Relaxed crystal structures

Li4Co2Si3O10 (C2/c), relaxed in r2SCAN+U:
{"group": "C2/c", "cell": {"a": 9.124, "b": 5.351, "c": 16.896, "beta": 98.8}, "sites": [["Li", "8f", 0.1888, 0.1176, 0.2242], ["Li", "8f", 0.2437, 0.4292, 0.4489], ["Co", "8f", 0.1037, 0.4184, 0.0859], ["Si", "4e", 0, 0.6216, 0.25], ["Si", "8f", 0.0643, 0.0948, 0.9026], ["O", "8f", 0.0672, 0.3542, 0.953], ["O", "8f", 0.0958, 0.0446, 0.1074], ["O", "8f", 0.0972, 0.1827, 0.8124], ["O", "8f", 0.1205, 0.4657, 0.2105], ["O", "8f", 0.2038, 0.0803, 0.4357]]}

CoAs2O6 (P-31m), relaxed in r2SCANh:
{"group": "P-31m", "cell": {"a": 4.766, "c": 4.476}, "sites": [["Co", "1a", 0, 0, 0], ["As", "2d", "1/3", "2/3", 0.5], ["O", "6k", 0.3632, 0, 0.2764]]}

Co2As2O7 (P21/c), relaxed in r2SCAN+U:
{"group": "P2_1/c", "cell": {"a": 7.233, "b": 8.618, "c": 9.52, "beta": 114.54}, "sites": [["Co", "4e", 0.2298, 0.9257, 0.1121], ["Co", "4e", 0.6894, 0.4445, 0.8229], ["As", "4e", 0.9493, 0.765, 0.7654], ["As", "4e", 0.5223, 0.7731, 0.4632], ["O", "4e", 0.7573, 0.8377, 0.596], ["O", "4e", 0.3656, 0.7644, 0.553], ["O", "4e", 0.1461, 0.7591, 0.715], ["O", "4e", 0.9788, 0.9049, 0.8955], ["O", "4e", 0.893, 0.5931, 0.8131], ["O", "4e", 0.4741, 0.9204, 0.3369], ["O", "4e", 0.5486, 0.6019, 0.3903]]}
